Relaxed structures: Cd on InAlP2(110)

The contact is strained to fit the semiconductor's face, in one or more orientations, and the learned potential PET-MAD chose the terminations. DFT then relaxed each cell, with the semiconductor's middle held.

A periodic cell with two interfaces (Al18Cd38In21P39), relaxed in r2SCAN:
116
Lattice="0 5.692 0 -12.0354 0 0 4.17 2.8841 39.2192" pbc="T T T"
In -10.03 2.846 0
In -6.018 2.846 0
In -2.006 2.846 0
P -8.024 4.398 0
P -4.012 4.398 0
P 0 4.398 0
P -10.029 1.294 2.006
P -6.018 1.294 2.006
P -2.006 1.294 2.006
Al -8.024 5.692 2.006
Al -4.012 5.692 2.006
Al 0 5.692 2.006
In -10.03 2.846 4.012
In -6.018 2.846 4.012
In -2.006 2.846 4.012
P -8.024 4.398 4.012
P -4.012 4.398 4.012
P 0 4.398 4.012
P -10.03 1.294 6.018
P -6.018 1.294 6.018
P -2.006 1.294 6.018
Al -8.024 5.692 6.018
Al -4.012 5.692 6.018
Al 0 5.692 6.018
In -10.023 2.834 8.044
In -2.021 2.834 8.043
P -8.01 4.376 7.989
P -4.029 4.382 7.998
P -0.008 4.359 7.968
In -6.021 2.813 8.07
Al -0.014 5.64 9.945
P -10.033 1.215 10.01
P -2.016 1.257 10.049
Al -8.001 5.665 9.973
Al -4.04 5.694 9.968
P -6.021 1.327 10.151
P 0.02 4.254 11.837
P -8.068 4.331 11.895
P -3.996 4.417 11.944
In -10.003 2.705 12.051
In -2.035 2.797 12.081
In -6.03 2.865 12.263
Cd -3.495 6.088 13.797
Cd 0.174 5.563 13.95
Cd -8.666 5.772 13.855
Cd -6.719 1.854 14.912
Cd -1.337 2.132 14.917
Cd -10.309 2.256 14.864
Cd -4.153 3.167 14.954
Cd -7.216 4.945 16.283
Cd -10.231 5.026 16.322
Cd -1.471 4.971 16.28
Cd -4.38 5.675 16.532
Cd -8.63 2.406 17.317
Cd 0.3 2.554 17.415
Cd -2.678 2.294 17.634
Cd -5.664 2.563 17.631
Cd 0.223 5.379 18.86
Cd -2.812 5.11 19.039
Cd -8.723 5.371 18.966
Cd -5.811 5.319 19.169
Cd 1.911 2.464 19.987
Cd -1.079 2.267 20.107
Cd -7.211 2.558 20.197
Cd -4.118 2.547 20.296
Cd -1.223 5.141 21.512
Cd 1.771 5.433 21.531
Cd -4.194 5.438 21.735
Cd -7.298 5.274 21.859
Cd 0.493 2.874 22.639
Cd -8.705 2.105 22.923
Cd -5.7 2.221 22.87
Cd -2.414 2.151 22.894
Cd 0.244 6.085 24.224
Cd -9.269 4.693 24.286
Cd -2.548 5.012 24.261
Cd -5.591 5.149 24.319
Cd -4.051 2.746 25.236
Cd -7.256 3.003 25.351
Cd -0.362 3.309 25.404
In 2.169 5.758 26.944
In -5.896 5.593 27.147
In -1.827 5.688 27.122
P -7.827 7.225 27.304
P 0.133 7.313 27.253
P -3.883 7.145 27.361
P 2.161 4.217 29.06
Al -7.893 2.86 29.236
Al 0.18 2.89 29.239
P -5.862 4.106 29.197
P -1.844 4.148 29.159
Al -3.847 2.835 29.262
In 2.164 5.699 31.147
In -5.868 5.718 31.172
In -1.836 5.719 31.173
P -3.849 7.248 31.244
P -7.881 7.263 31.225
P 0.171 7.27 31.214
Al -7.865 2.884 33.202
Al -3.854 2.884 33.202
Al 0.158 2.884 33.202
P -5.86 4.178 33.202
P -1.848 4.178 33.202
P 2.164 4.178 33.202
In -5.86 5.73 35.207
In -1.848 5.73 35.207
In 2.164 5.73 35.207
P -7.865 7.282 35.207
P -3.854 7.282 35.207
P 0.158 7.282 35.207
Al -7.865 2.884 37.213
Al -3.854 2.884 37.213
Al 0.158 2.884 37.213
P -5.86 4.178 37.213
P -1.848 4.178 37.213
P 2.164 4.178 37.213

A periodic cell with two interfaces (Al24Cd66In28P52), relaxed in r2SCAN:
170
Lattice="0 5.692 0 -16.0472 0 0 8.7017 -4.8585 43.3834" pbc="T T T"
In -14.041 2.846 0
In -10.03 2.846 0
In -6.018 2.846 0
In -2.006 2.846 0
P -12.035 4.398 0
P -8.024 4.398 0
P -4.012 4.398 0
P 0 4.398 0
Al -12.035 0 2.006
Al -8.024 0 2.006
Al -4.012 0 2.006
Al 0 0 2.006
P -14.041 1.294 2.006
P -10.03 1.294 2.006
P -6.018 1.294 2.006
P -2.006 1.294 2.006
In -14.041 2.846 4.012
In -10.03 2.846 4.012
In -6.018 2.846 4.012
In -2.006 2.846 4.012
P -12.035 4.398 4.012
P -8.024 4.398 4.012
P -4.012 4.398 4.012
P 0 4.398 4.012
Al -12.035 0 6.018
Al -8.024 0 6.018
Al -4.012 0 6.018
Al 0 0 6.018
P -14.041 1.294 6.018
P -10.03 1.294 6.018
P -6.018 1.294 6.018
P -2.006 1.294 6.018
In -14.054 2.845 8.033
In -6.023 2.846 8.036
In -1.994 2.845 8.043
In -10.021 2.852 8.023
P -12.039 4.372 7.976
P -8.021 4.399 8.002
P -4.01 4.379 7.978
P 0.001 4.406 8.007
Al -12.042 -0.018 9.947
Al -4.007 0.017 9.931
Al -8.03 0.01 9.989
Al 0.011 0.023 9.996
P -14.022 1.302 10.045
P -10.046 1.279 10.013
P -6.017 1.293 10.053
P -2.006 1.304 10.067
P -4.007 -1.289 11.87
P -8.046 4.329 11.903
P 0.037 4.352 11.903
P -12.021 -1.203 11.96
In -10.104 2.831 12.015
In -6.005 2.846 12.076
In -1.992 2.858 12.102
In 2.088 2.858 12.068
Cd -12.047 0.655 13.756
Cd -3.991 0.19 13.921
Cd -8.75 -0.485 14.155
Cd 0.504 -0.465 14.234
Cd -6.602 1.635 14.627
Cd -1.284 1.782 14.699
Cd -9.647 2.181 14.783
Cd 1.655 2.175 14.798
Cd -3.935 2.943 14.815
Cd -10.732 -1.256 16.289
Cd -2.396 -0.392 16.399
Cd -5.407 -0.888 16.492
Cd 2.746 0.003 16.478
Cd 0.166 -1.813 16.887
Cd -8 0.411 16.94
Cd -7.949 3.279 17.313
Cd -2.442 2.474 17.54
Cd 2.934 2.906 17.477
Cd -10.67 1.5 17.612
Cd -5.317 1.912 17.628
Cd 0.16 1.031 17.826
Cd -3.75 -0.704 19.102
Cd -9.19 -0.796 19.519
Cd 1.63 -0.919 19.558
Cd -1.038 3.327 20.027
Cd -6.44 -2.243 20.243
Cd -6.412 0.563 20.22
Cd -11.747 3.361 20.163
Cd -11.837 0.489 20.302
Cd -3.751 2.075 20.288
Cd -9.06 2.017 20.354
Cd 1.56 1.89 20.53
Cd -1.207 0.394 20.67
Cd -4.577 -1.964 22.646
Cd 0.687 -1.861 22.671
Cd -10.069 -2.195 22.882
Cd -2.013 2.234 22.863
Cd 3.326 2.17 22.915
Cd -7.282 -0.728 23.131
Cd -7.405 2.118 23.108
Cd -4.702 0.793 23.505
Cd -2.009 -0.594 23.587
Cd 3.406 -0.647 23.579
Cd -9.923 0.585 23.588
Cd 0.758 0.814 24.043
Cd -0.727 -2.679 25.532
Cd -5.858 2.616 25.603
Cd 2.209 -2.472 25.662
Cd 4.81 1.866 25.844
Cd -8.367 -1.847 25.931
Cd -3.32 1.336 26.057
Cd -3.297 -1.464 26.456
Cd -8.451 0.968 26.63
Cd 4.996 -0.949 26.656
Cd -0.706 0.174 26.791
Cd 2.314 0.324 26.806
Cd -5.981 -0.334 27.225
Cd 0.741 -1.883 28.314
Cd -1.854 -3.192 28.574
Cd 3.38 -3.084 28.61
Cd -5.024 -2.819 28.563
Cd -9.69 -2.743 28.6
Cd -3.708 0.323 29.136
Cd 5.155 0.369 29.264
Cd 0.745 1.039 29.363
Cd -7.373 1.265 29.482
In -1.315 -2.076 31.226
In -9.281 -2.073 31.333
In -5.426 -2.091 31.299
In 2.692 -2.067 31.266
P -3.364 -0.605 31.449
P 0.687 -0.491 31.403
P -7.348 -0.44 31.412
P 4.718 -0.587 31.545
P -5.35 -3.616 33.332
P -1.32 -3.605 33.281
P 2.674 -3.599 33.31
P -9.33 -3.611 33.351
Al -7.342 0.771 33.42
Al -3.335 0.795 33.355
Al 0.679 0.79 33.391
Al 4.693 0.816 33.414
In -5.323 -2.036 35.333
In -1.334 -2.045 35.316
In 2.682 -2.033 35.329
In 6.692 -2.028 35.342
P -7.338 -0.505 35.406
P -3.326 -0.475 35.369
P 0.672 -0.491 35.384
P 4.686 -0.482 35.397
P -5.34 -3.564 37.366
P -1.328 -3.564 37.366
P 2.684 -3.564 37.366
P 6.696 -3.564 37.366
Al -7.345 0.834 37.366
Al -3.334 0.834 37.366
Al 0.678 0.834 37.366
Al 4.69 0.834 37.366
In -5.34 -2.012 39.372
In -1.328 -2.012 39.372
In 2.684 -2.012 39.372
In 6.696 -2.012 39.372
P -7.345 -0.46 39.372
P -3.334 -0.46 39.372
P 0.678 -0.46 39.372
P 4.69 -0.46 39.372
P -5.34 -3.564 41.377
P -1.328 -3.564 41.377
P 2.684 -3.564 41.377
P 6.696 -3.564 41.377
Al -7.345 0.834 41.377
Al -3.334 0.834 41.377
Al 0.678 0.834 41.377
Al 4.69 0.834 41.377

A periodic cell with two interfaces (Al18Cd38In21P39), relaxed in r2SCAN:
116
Lattice="0 5.692 0 -12.0354 0 0 3.6814 -1.5449 39.4779" pbc="T T T"
In -10.03 2.846 0
In -6.018 2.846 0
In -2.006 2.846 0
P -8.024 4.398 0
P -4.012 4.398 0
P 0 4.398 0
Al -8.024 0 2.006
Al -4.012 0 2.006
Al 0 0 2.006
P -10.029 1.294 2.006
P -6.018 1.294 2.006
P -2.006 1.294 2.006
In -10.03 2.846 4.012
In -6.018 2.846 4.012
In -2.006 2.846 4.012
P -8.024 4.398 4.012
P -4.012 4.398 4.012
P 0 4.398 4.012
Al -8.024 0 6.018
Al -4.012 0 6.018
Al 0 0 6.018
P -10.029 1.294 6.018
P -6.018 1.294 6.018
P -2.006 1.294 6.018
In -10.01 2.838 8.045
In -2.004 2.864 8.009
P -8.006 4.393 8.006
P -4.03 4.379 7.982
P 0.017 4.376 7.984
In -6.023 2.818 8.064
Al -4.02 -0.001 9.95
Al -8.001 -0.006 10.001
Al 0.017 -0.018 9.964
P -10.013 1.268 10.045
P -1.998 1.256 9.961
P -6.006 1.327 10.139
P 0.024 4.314 11.886
P -8.052 4.367 11.945
P -3.94 4.419 11.912
In -2.011 2.769 11.975
In -10.01 2.753 12.107
In -5.987 2.908 12.207
Cd -3.259 0.427 13.706
Cd -8.272 0.083 14.019
Cd -0.264 -0.339 14.164
Cd -1.351 2.324 14.736
Cd -5.901 1.517 14.786
Cd -10.405 2.051 14.79
Cd -5.299 4.323 15.045
Cd -2.446 4.613 16.236
Cd -3.526 1.78 16.588
Cd -8.937 4.175 16.633
Cd -8.437 1.306 16.727
Cd 0.417 0.301 17.024
Cd 0.173 3.166 17.253
Cd -5.832 0.078 17.744
Cd -6.138 2.954 17.703
Cd -2.564 0.225 18.88
Cd -2.572 3.083 19.055
Cd -8.739 0.188 19.532
Cd -8.709 3.039 19.64
Cd 0.42 1.624 19.823
Cd 0.549 4.467 19.979
Cd -5.456 1.496 20.381
Cd -5.734 4.324 20.372
Cd -2.235 4.446 21.623
Cd -2.411 1.616 21.732
Cd -8.443 1.745 22.319
Cd -8.357 4.582 22.326
Cd 0.279 0.255 22.533
Cd -4.774 -0.03 22.837
Cd 0.827 3.081 22.923
Cd -5.611 2.827 23.11
Cd -2.164 2.974 24.464
Cd -2.264 0.121 24.592
Cd 2.14 0.679 24.645
Cd -6.901 0.612 24.704
Cd -8.26 3.661 25.182
Cd -4.824 4.372 25.535
Cd 0.337 4.364 25.568
In -2.332 1.394 27.267
In -6.337 1.177 27.417
In 1.667 1.188 27.408
P -4.409 2.836 27.516
P -0.255 2.843 27.527
P -8.354 2.743 27.554
P -2.331 -0.228 29.312
P -6.343 -0.303 29.465
P 1.68 -0.299 29.455
Al -8.351 4.099 29.489
Al -4.326 4.125 29.481
Al -0.338 4.13 29.489
In -6.338 1.296 31.441
In -2.334 1.262 31.402
In 1.671 1.295 31.438
P -8.352 2.826 31.487
P -4.321 2.836 31.475
P -0.346 2.836 31.477
P -6.348 -0.251 33.46
P -2.336 -0.251 33.46
P 1.676 -0.251 33.46
Al -8.354 4.147 33.46
Al -4.342 4.147 33.46
Al -0.33 4.147 33.46
In -6.348 1.301 35.466
In -2.336 1.301 35.466
In 1.676 1.301 35.466
P -8.354 2.853 35.466
P -4.342 2.853 35.466
P -0.33 2.853 35.466
P -6.348 -0.251 37.472
P -2.336 -0.251 37.472
P 1.676 -0.251 37.472
Al -8.354 4.147 37.472
Al -4.342 4.147 37.472
Al -0.33 4.147 37.472
